Relaxed structures from a DFT study of the Ga vacancy at the threading screw (c-type) dislocation in GaN (P63mc)

They can include metastable forms and reference structures, such as a clean host or a free molecule. Learned potentials proposed many of the starting structures, and made any amorphous part.

The defect in the dipole's cell (Ga335N336, charge +1), relaxed in r2SCAN:
671
Lattice="17.5781 -19.2567 2.5678 20.6375 19.2567 -2.5087 0 0 10.3674" pbc="T T T"
N 15.378 13.295 -1.369
N 16.968 10.533 -1.331
N 23.316 10.55 -1.31
N 24.89 13.326 -1.296
N 20.14 10.548 -1.242
N 18.539 13.314 -1.175
N 21.716 13.319 -1.157
N 23.283 16.092 -0.986
Ga 13.756 8.693 -0.912
Ga 26.528 8.724 -0.907
N 20.106 16.082 -0.93
Ga 15.349 11.447 -0.786
Ga 15.355 5.946 -0.661
Ga 24.962 5.95 -0.708
Ga 16.949 8.7 -0.682
Ga 23.344 8.711 -0.681
Ga 24.925 11.473 -0.741
Ga 20.146 8.71 -0.603
Ga 18.537 11.457 -0.612
Ga 21.734 11.463 -0.599
Ga 16.931 14.205 -0.551
Ga 18.557 5.958 -0.518
Ga 21.759 5.963 -0.53
Ga 23.316 14.219 -0.508
Ga 23.385 3.217 -0.371
Ga 20.123 14.209 -0.448
Ga 16.97 3.21 -0.336
Ga 20.174 3.217 -0.294
N 4.244 3.236 -0.247
Ga 18.513 16.95 -0.213
Ga 21.697 16.962 -0.214
Ga 12.202 0.462 0.014
Ga 15.396 0.467 -0.017
Ga 18.593 0.469 -0.009
Ga 21.803 0.478 -0.012
N 32.829 3.245 0.023
N 7.495 3.226 0.059
N 9.263 0.387 0.231
Ga 2.629 2.285 0.238
Ga 23.408 -2.267 0.375
Ga 5.826 2.283 0.355
Ga 34.455 2.268 0.409
N 28.254 -3.227 0.541
Ga 13.828 -2.28 0.474
N 9.056 5.946 0.503
N 31.247 5.993 0.458
Ga 26.624 -2.221 0.596
N 29.642 3.276 0.605
Ga 31.284 2.251 0.658
N 10.625 8.701 0.701
N 29.658 8.738 0.718
Ga 24.991 -5.026 0.778
N 8.945 -3.143 0.769
N 10.744 3.211 0.805
Ga 32.882 5.041 0.842
N 7.426 -5.924 0.91
Ga 12.242 -5.018 0.899
Ga 10.632 -2.241 0.93
Ga 9.053 2.383 0.87
Ga 7.396 5.027 0.873
N 28.077 5.971 0.898
N 12.229 5.943 0.971
N 13.798 8.699 1.044
N 26.489 8.73 1.048
Ga 10.65 -7.763 1.13
Ga 26.566 -7.8 1.089
N 28.875 0.467 1.128
Ga 28.144 -5.044 1.221
N 31.42 -3.199 1.171
N 24.932 5.932 1.249
Ga 8.99 7.772 1.153
N 15.385 11.455 1.169
N 24.897 11.495 1.215
N 5.807 -3.163 1.312
N 26.554 3.132 1.274
Ga 29.735 5.061 1.292
N 15.382 5.921 1.296
N 16.969 8.692 1.273
N 23.326 8.71 1.274
N 18.552 11.467 1.343
Ga 9.059 -4.981 1.354
N 13.809 3.137 1.433
Ga 10.588 5.021 1.39
N 18.566 5.932 1.438
N 21.752 5.936 1.426
N 20.148 8.703 1.351
N 21.726 11.476 1.356
N 16.963 14.232 1.405
N 23.3 14.252 1.447
Ga 7.475 -7.768 1.485
Ga 29.743 -7.803 1.459
Ga 29.765 -2.324 1.457
Ga 12.169 7.783 1.54
Ga 28.119 7.809 1.522
N 20.128 14.237 1.506
N 34.511 -3.168 1.555
N 16.986 3.165 1.621
N 23.373 3.161 1.586
Ga 31.332 -5.055 1.709
N 7.16 -0.369 1.661
Ga 28.225 2.3 1.668
N 20.175 3.175 1.662
Ga 13.758 10.535 1.659
Ga 26.522 10.566 1.702
N 18.524 16.994 1.742
N 21.697 17.001 1.741
Ga 5.871 -5.03 1.778
N 4.157 -0.391 1.809
N 29.522 -0.313 1.833
Ga 26.562 5.03 1.763
Ga 15.353 7.782 1.84
Ga 24.944 7.796 1.824
Ga 7.391 -2.251 1.884
N 1.014 -0.411 1.865
N 32.886 -0.388 1.928
N 36.065 -0.417 1.946
N 15.419 0.395 1.939
N 18.594 0.418 1.947
N 21.768 0.424 1.945
N 24.978 0.378 1.901
Ga 13.759 5.026 1.865
Ga 16.947 10.532 1.9
Ga 23.336 10.553 1.918
Ga 15.352 13.271 1.864
Ga 24.923 13.318 1.932
N 12.253 0.291 1.969
Ga 12.235 2.22 2.048
Ga 18.551 7.791 1.992
Ga 21.749 7.797 1.987
Ga 20.14 10.545 1.987
Ga 16.96 5.041 2.09
Ga 20.159 5.05 2.147
Ga 23.361 5.047 2.055
Ga 18.533 13.289 2.055
Ga 21.727 13.3 2.072
Ga 4.242 -2.281 2.189
Ga 32.904 -2.312 2.2
N 2.615 2.349 2.195
Ga 24.979 2.293 2.232
Ga 23.311 16.057 2.241
N 15.393 -16.031 2.322
N 18.603 -16.027 2.259
N 17.02 -2.336 2.269
N 20.211 -2.329 2.252
N 23.411 -2.335 2.339
Ga 8.803 0.344 2.307
Ga 15.389 2.289 2.309
N 5.804 2.379 2.304
Ga 20.113 16.041 2.298
N 13.838 -2.359 2.425
Ga 18.575 2.301 2.383
Ga 21.768 2.31 2.374
N 34.438 2.332 2.376
N 17.002 -13.29 2.506
N 20.211 -13.289 2.513
N 18.616 -5.072 2.478
N 21.813 -5.072 2.531
N 18.61 -10.551 2.605
N 17.013 -7.811 2.625
N 20.214 -7.812 2.614
N 15.421 -5.077 2.576
N 26.629 -2.375 2.589
Ga 2.596 0.459 2.596
Ga 5.713 0.473 2.585
N 13.8 -13.278 2.652
N 23.426 -13.294 2.693
N 21.816 -10.553 2.684
N 15.408 -10.547 2.679
N 25.008 -5.089 2.735
Ga 13.847 -0.457 2.745
Ga 17.006 -0.452 2.689
Ga 20.17 -0.449 2.688
Ga 23.3 -0.447 2.708
Ga 34.52 0.435 2.732
Ga 37.657 0.45 2.686
N 31.236 2.394 2.657
Ga 17.011 -16.977 2.816
N 13.815 -7.81 2.787
N 23.413 -7.815 2.756
N 8.967 2.271 2.826
N 7.425 5.059 2.827
N 32.848 5.087 2.802
N 25.02 -10.556 2.92
N 12.207 -10.525 2.9
N 12.231 -5.087 2.851
N 10.677 -2.42 2.89
Ga 26.158 -0.631 2.95
Ga 31.617 0.605 2.902
N 26.606 -7.804 3.047
Ga 18.612 -3.204 2.97
Ga 21.788 -3.205 3.01
Ga 4.202 3.21 2.979
Ga 15.42 -14.224 3.13
Ga 18.607 -14.225 3.064
Ga 21.794 -14.225 3.149
N 10.608 -7.766 3.087
Ga 15.443 -3.208 3.059
Ga 10.717 -0.533 3.101
N 9.036 7.766 3.111
Ga 17.017 -11.471 3.236
Ga 20.201 -11.471 3.24
Ga 17.026 -5.961 3.197
Ga 20.204 -5.959 3.178
N 28.199 -5.055 3.179
Ga 24.961 -3.243 3.189
Ga 32.889 3.231 3.244
Ga 15.431 -8.715 3.336
Ga 18.612 -8.716 3.253
Ga 21.794 -8.719 3.323
Ga 23.38 -5.968 3.312
N 9.005 -4.989 3.315
Ga 7.379 3.177 3.271
N 29.642 5.01 3.255
Ga 13.833 -11.459 3.382
Ga 23.386 -11.474 3.404
N 7.43 -7.752 3.443
N 29.786 -7.796 3.417
Ga 13.853 -5.968 3.376
Ga 12.3 -3.237 3.356
N 29.904 -2.419 3.429
N 10.633 4.971 3.352
Ga 24.977 -8.721 3.544
N 12.209 7.754 3.498
N 28.072 7.787 3.479
Ga 12.241 -8.693 3.561
Ga 26.561 -5.967 3.629
N 27.989 2.142 3.647
N 13.788 10.536 3.614
Ga 10.658 -11.446 3.667
Ga 10.652 -5.928 3.717
N 31.394 -5.055 3.668
N 5.837 -4.98 3.737
Ga 28.202 -3.229 3.741
N 26.484 5 3.723
Ga 8.983 5.922 3.727
Ga 31.29 5.951 3.69
N 26.486 10.56 3.658
N 7.421 -2.171 3.843
Ga 29.647 3.173 3.838
N 13.804 4.987 3.822
N 15.381 7.767 3.796
N 24.907 7.783 3.781
N 15.353 13.328 3.816
Ga 9.062 -8.687 3.887
Ga 28.154 -8.722 3.88
N 18.556 7.783 3.946
N 21.731 7.789 3.941
Ga 10.576 8.696 3.928
Ga 29.702 8.723 3.946
N 16.957 10.547 3.854
N 20.134 10.555 3.942
N 23.312 10.555 3.873
N 24.888 13.327 3.888
Ga 9.074 -3.162 3.974
N 12.247 2.178 3.993
Ga 10.569 3.137 3.997
N 16.976 5.013 4.044
N 23.32 5.027 4.009
N 18.526 13.325 4.011
N 21.71 13.324 4.028
Ga 29.745 -5.974 4.061
Ga 7.473 -5.927 4.137
N 4.243 -2.234 4.145
Ga 29.761 -0.693 4.139
N 20.15 5.025 4.101
Ga 28.115 5.962 4.123
N 32.951 -2.262 4.156
N 24.887 2.249 4.188
Ga 12.16 5.93 4.198
N 23.277 16.094 4.198
N 15.391 2.248 4.263
N 18.569 2.265 4.338
N 21.74 2.269 4.328
Ga 13.753 8.701 4.272
Ga 26.525 8.724 4.277
N 20.09 16.09 4.255
Ga 31.338 -3.273 4.443
Ga 15.337 11.469 4.397
Ga 24.923 11.474 4.443
Ga 5.888 -3.175 4.537
N 2.63 0.498 4.55
N 5.84 0.533 4.518
Ga 26.534 3.209 4.489
Ga 15.351 5.951 4.522
Ga 24.942 5.967 4.477
Ga 16.943 8.709 4.501
Ga 23.338 8.719 4.503
N 16.979 -0.49 4.644
N 20.156 -0.486 4.642
N 37.65 0.487 4.641
Ga 20.14 8.717 4.58
Ga 18.531 11.465 4.573
Ga 21.73 11.468 4.585
Ga 16.915 14.222 4.638
N 13.778 -0.506 4.702
N 23.304 -0.486 4.661
N 34.458 0.471 4.69
Ga 13.749 3.2 4.654
Ga 18.549 5.965 4.666
Ga 21.745 5.974 4.654
Ga 20.115 14.215 4.736
Ga 23.313 14.221 4.676
N 17 -16.921 4.774
Ga 34.502 -3.23 4.78
N 26.341 -0.511 4.791
N 31.279 0.393 4.762
Ga 27.97 0.478 4.835
Ga 16.96 3.214 4.847
Ga 23.339 3.239 4.807
N 18.598 -3.229 4.925
Ga 7.501 -0.403 4.9
N 4.244 3.237 4.937
Ga 20.152 3.225 4.89
N 18.602 -14.178 5.018
N 15.393 -3.23 5.015
N 21.798 -3.23 4.965
Ga 4.249 -0.45 5.043
Ga 18.491 16.961 4.974
Ga 21.688 16.964 4.971
N 15.402 -14.183 5.086
N 21.801 -14.169 5.103
N 20.21 -5.969 5.132
N 24.996 -3.242 5.141
Ga 1.044 -0.463 5.096
N 10.463 -0.404 5.083
N 17.005 -11.444 5.19
N 20.208 -11.442 5.193
N 18.609 -8.706 5.207
N 17.005 -5.967 5.151
Ga 32.89 -0.533 5.202
Ga 36.071 -0.479 5.186
Ga 12.197 0.463 5.198
Ga 15.385 0.468 5.168
Ga 18.565 0.471 5.178
Ga 21.723 0.482 5.187
Ga 24.822 0.537 5.212
N 7.495 3.227 5.243
N 32.802 3.205 5.201
N 13.804 -11.439 5.337
N 15.404 -8.703 5.29
N 21.814 -8.711 5.277
N 13.795 -5.96 5.332
N 23.413 -5.975 5.268
N 12.165 -3.203 5.32
N 23.413 -11.451 5.358
N 9.261 0.387 5.415
Ga 2.629 2.285 5.422
Ga 15.42 -16.058 5.548
Ga 18.601 -16.052 5.487
N 12.198 -8.698 5.517
N 25.019 -8.719 5.5
Ga 17.005 -2.284 5.499
Ga 20.187 -2.283 5.482
Ga 5.826 2.284 5.538
N 10.607 -11.461 5.625
N 26.621 -5.952 5.584
Ga 23.367 -2.277 5.564
Ga 34.457 2.261 5.598
N 31.236 5.967 5.643
Ga 17.013 -13.302 5.735
Ga 20.195 -13.3 5.742
N 10.587 -5.931 5.676
Ga 18.607 -5.038 5.709
N 28.258 -3.138 5.693
Ga 13.823 -2.281 5.658
N 9.056 5.947 5.687
Ga 18.608 -10.547 5.835
N 9.018 -8.697 5.844
N 28.201 -8.726 5.837
Ga 20.202 -7.794 5.845
Ga 15.424 -5.036 5.807
Ga 21.791 -5.039 5.761
Ga 26.537 -2.305 5.839
N 29.576 3.194 5.784
Ga 13.838 -13.292 5.881
Ga 23.379 -13.306 5.919
Ga 21.793 -10.55 5.914
Ga 15.426 -10.543 5.91
Ga 17.018 -7.791 5.856
Ga 31.265 2.257 5.914
N 10.624 8.705 5.885
N 29.657 8.732 5.901
Ga 13.832 -7.787 6.018
Ga 23.387 -7.8 5.987
N 29.783 -5.943 6.014
Ga 24.966 -5.042 5.979
N 8.943 -3.143 5.953
N 10.743 3.212 5.989
Ga 32.876 5.025 6.036
Ga 24.982 -10.559 6.147
Ga 12.239 -10.539 6.128
N 7.424 -5.924 6.094
Ga 12.24 -5.019 6.083
Ga 10.63 -2.242 6.115
Ga 9.053 2.383 6.054
Ga 7.396 5.028 6.057
N 28.068 5.963 6.077
N 12.228 5.944 6.155
N 13.797 8.703 6.228
N 26.489 8.729 6.232
Ga 10.648 -7.766 6.314
Ga 26.57 -7.788 6.275
Ga 8.99 7.774 6.336
Ga 28.151 -4.983 6.395
N 31.301 -3.1 6.388
N 24.915 5.95 6.434
N 15.384 11.462 6.351
N 24.897 11.495 6.399
Ga 9.058 -4.982 6.538
N 5.804 -3.163 6.496
N 26.495 3.178 6.456
Ga 29.717 5.032 6.458
N 15.38 5.922 6.479
N 16.967 8.695 6.456
N 20.144 8.708 6.535
N 23.321 8.716 6.458
N 18.549 11.474 6.527
N 21.724 11.48 6.539
Ga 29.737 -7.785 6.646
N 13.808 3.137 6.616
Ga 10.588 5.021 6.573
N 18.562 5.934 6.621
N 21.743 5.944 6.609
N 16.957 14.249 6.591
N 23.3 14.252 6.631
Ga 7.474 -7.769 6.67
N 34.477 -3.149 6.739
Ga 12.169 7.785 6.723
Ga 28.119 7.804 6.705
N 20.126 14.241 6.689
N 7.157 -0.369 6.845
N 28.07 0.418 6.802
N 16.983 3.165 6.805
N 20.167 3.177 6.847
N 23.345 3.18 6.766
Ga 13.757 10.54 6.84
Ga 31.3 -5.002 6.896
Ga 29.689 -2.126 6.946
Ga 26.522 10.566 6.886
N 18.521 16.999 6.926
N 21.695 17.001 6.925
Ga 5.869 -5.03 6.962
N 4.152 -0.391 6.993
Ga 28.133 2.34 6.954
Ga 13.759 5.027 7.048
Ga 26.541 5.054 6.956
Ga 15.352 7.784 7.024
Ga 24.938 7.806 7.011
Ga 15.349 13.28 7.042
Ga 7.388 -2.252 7.069
N 0.999 -0.408 7.051
N 36.019 -0.404 7.142
N 15.417 0.395 7.124
N 18.591 0.418 7.134
N 21.768 0.422 7.143
N 24.918 0.428 7.145
Ga 16.946 10.535 7.082
Ga 23.334 10.557 7.102
Ga 24.923 13.318 7.115
N 32.769 -0.344 7.154
N 12.252 0.291 7.154
Ga 12.235 2.22 7.232
Ga 23.349 5.059 7.242
Ga 18.549 7.793 7.176
Ga 21.744 7.803 7.172
Ga 20.137 10.549 7.171
Ga 18.528 13.297 7.237
Ga 16.958 5.042 7.274
Ga 20.155 5.051 7.332
Ga 21.725 13.302 7.255
N 18.603 -16.027 7.443
Ga 4.237 -2.28 7.373
N 20.205 -2.328 7.438
Ga 32.864 -2.271 7.399
N 2.614 2.349 7.378
Ga 24.949 2.333 7.438
Ga 23.31 16.058 7.424
N 15.388 -16.034 7.504
N 17.017 -2.336 7.454
N 23.398 -2.325 7.52
N 29.236 -0.195 7.497
Ga 8.801 0.343 7.491
Ga 15.388 2.289 7.493
N 5.803 2.378 7.488
Ga 20.109 16.045 7.48
N 13.836 -2.36 7.61
Ga 18.572 2.3 7.569
Ga 21.762 2.309 7.56
N 34.441 2.341 7.552
N 16.999 -13.292 7.689
N 20.211 -13.289 7.697
N 18.613 -5.073 7.663
N 21.809 -5.068 7.715
N 13.791 -13.292 7.837
N 18.608 -10.552 7.789
N 17.011 -7.813 7.809
N 20.213 -7.811 7.798
N 15.419 -5.079 7.76
N 26.597 -2.33 7.783
Ga 2.587 0.459 7.78
Ga 5.709 0.472 7.769
N 23.426 -13.293 7.877
N 15.404 -10.552 7.864
N 21.816 -10.551 7.869
N 23.413 -7.807 7.942
N 25.001 -5.055 7.933
Ga 13.846 -0.458 7.929
Ga 17.006 -0.453 7.875
Ga 20.177 -0.448 7.876
Ga 23.346 -0.439 7.915
Ga 26.512 -0.423 7.875
Ga 34.42 0.446 7.925
Ga 37.629 0.452 7.87
N 31.245 2.388 7.855
Ga 17.012 -16.976 8.001
N 13.813 -7.813 7.971
N 12.23 -5.089 8.035
N 8.967 2.27 8.01
N 7.425 5.058 8.011
N 32.853 5.075 7.988
N 25.019 -10.555 8.103
N 12.202 -10.535 8.083
N 10.676 -2.421 8.075
Ga 31.17 0.481 8.09
Ga 18.607 -14.224 8.248
N 26.603 -7.799 8.229
Ga 15.442 -3.209 8.243
Ga 18.611 -3.204 8.154
Ga 21.792 -3.198 8.192
Ga 4.2 3.209 8.163
Ga 15.418 -14.228 8.316
Ga 21.794 -14.224 8.333
N 10.608 -7.769 8.271
Ga 10.716 -0.534 8.285
N 9.035 7.763 8.294
Ga 17.016 -11.473 8.42
Ga 20.201 -11.47 8.424
Ga 18.612 -8.716 8.437
Ga 17.025 -5.962 8.381
Ga 20.204 -5.958 8.362
N 28.191 -5.045 8.351
Ga 24.981 -3.178 8.377
Ga 32.887 3.196 8.43
N 29.664 5.059 8.413
Ga 15.43 -8.718 8.52
Ga 21.795 -8.715 8.507
Ga 23.383 -5.953 8.497
N 9.005 -4.99 8.499
Ga 12.299 -3.238 8.54
Ga 7.378 3.176 8.455
N 10.633 4.969 8.535
Ga 13.829 -11.466 8.566
Ga 23.386 -11.473 8.588
N 7.43 -7.754 8.627
N 29.784 -7.788 8.602
Ga 13.851 -5.971 8.559
Ga 12.239 -8.699 8.744
Ga 24.976 -8.718 8.726
N 12.211 7.75 8.681
N 28.076 7.792 8.662
Ga 26.558 -5.955 8.798
N 31.396 -5.044 8.841
N 29.853 -2.323 8.827
N 13.795 10.524 8.797
N 26.488 10.56 8.842
Ga 10.654 -11.458 8.85
Ga 10.652 -5.93 8.9
N 5.837 -4.98 8.921
Ga 28.221 -3.219 8.941
N 28.151 2.195 8.891
N 26.515 4.984 8.915
Ga 8.983 5.92 8.911
Ga 31.309 5.97 8.866
N 7.421 -2.172 9.027
Ga 29.743 3.247 9.011
N 13.806 4.985 9.006
N 15.385 7.762 8.98
N 24.914 7.774 8.967
Ga 9.062 -8.69 9.071
Ga 28.153 -8.716 9.063
N 18.562 7.776 9.129
N 21.738 7.782 9.126
Ga 10.577 8.691 9.111
Ga 29.706 8.727 9.129
Ga 29.745 -5.958 9.236
Ga 9.074 -3.163 9.157
N 12.251 2.177 9.178
Ga 10.571 3.135 9.181
N 16.982 5.009 9.229
N 23.338 5.014 9.196
Ga 7.473 -5.928 9.321
N 4.242 -2.234 9.329
N 32.949 -2.22 9.341
N 20.161 5.019 9.286
Ga 28.131 5.968 9.308
N 15.398 2.247 9.447
N 24.96 2.256 9.386
Ga 12.162 5.927 9.382
Ga 28.654 0.276 9.471
N 18.585 2.263 9.523
N 21.774 2.268 9.514
Ga 31.326 -3.234 9.586
Ga 5.888 -3.175 9.72
N 2.627 0.498 9.733
N 5.839 0.532 9.701
Ga 26.627 3.171 9.68
N 16.998 -0.488 9.83
N 20.205 -0.479 9.831
N 37.639 0.488 9.825
Ga 13.754 3.198 9.839
N 13.786 -0.505 9.886
N 23.433 -0.47 9.867
N 26.76 -0.432 9.864
N 34.423 0.484 9.878
N 16.999 -16.92 9.957
Ga 34.486 -3.205 9.964
N 31.144 0.524 10.011
N 18.612 -3.223 10.11
Ga 7.502 -0.403 10.083
N 18.603 -14.178 10.202
N 15.399 -3.228 10.199
N 21.827 -3.217 10.15
Ga 4.247 -0.45 10.225
N 15.405 -14.183 10.27
N 21.801 -14.17 10.287
N 17.01 -5.964 10.335
N 20.218 -5.963 10.317
N 25.057 -3.198 10.341
Ga 1.036 -0.462 10.276
Ga 32.762 -0.452 10.309
N 10.465 -0.404 10.266
Ga 25.089 0.473 10.285
N 17.007 -11.443 10.373
N 20.209 -11.441 10.377
N 18.612 -8.704 10.39
Ga 36.042 -0.47 10.351
N 23.413 -11.453 10.542
N 13.807 -11.44 10.52
N 15.407 -8.702 10.473
N 21.818 -8.706 10.461
N 13.798 -5.957 10.515
N 23.428 -5.962 10.453
N 12.169 -3.201 10.504
Ga 15.417 -16.06 10.732
Ga 18.599 -16.053 10.671
N 12.202 -8.692 10.7
N 25.017 -8.724 10.683
Ga 17.014 -2.282 10.682
Ga 20.207 -2.279 10.663
N 10.617 -11.446 10.804
N 26.623 -5.973 10.759
Ga 17.014 -13.302 10.918
Ga 20.195 -13.299 10.926
N 10.589 -5.929 10.86
Ga 18.614 -5.034 10.892
Ga 21.802 -5.032 10.943
Ga 18.609 -10.545 11.019
N 9.02 -8.694 11.027
N 28.201 -8.733 11.02
Ga 17.02 -7.789 11.039
Ga 20.206 -7.79 11.028
Ga 15.428 -5.034 10.99
Ga 13.838 -13.296 11.063
Ga 23.378 -13.307 11.103
Ga 15.427 -10.543 11.093
Ga 21.795 -10.548 11.097
Ga 13.835 -7.783 11.201
Ga 23.392 -7.793 11.169
N 29.794 -5.964 11.198
Ga 24.98 -10.563 11.331
Ga 12.246 -10.531 11.311
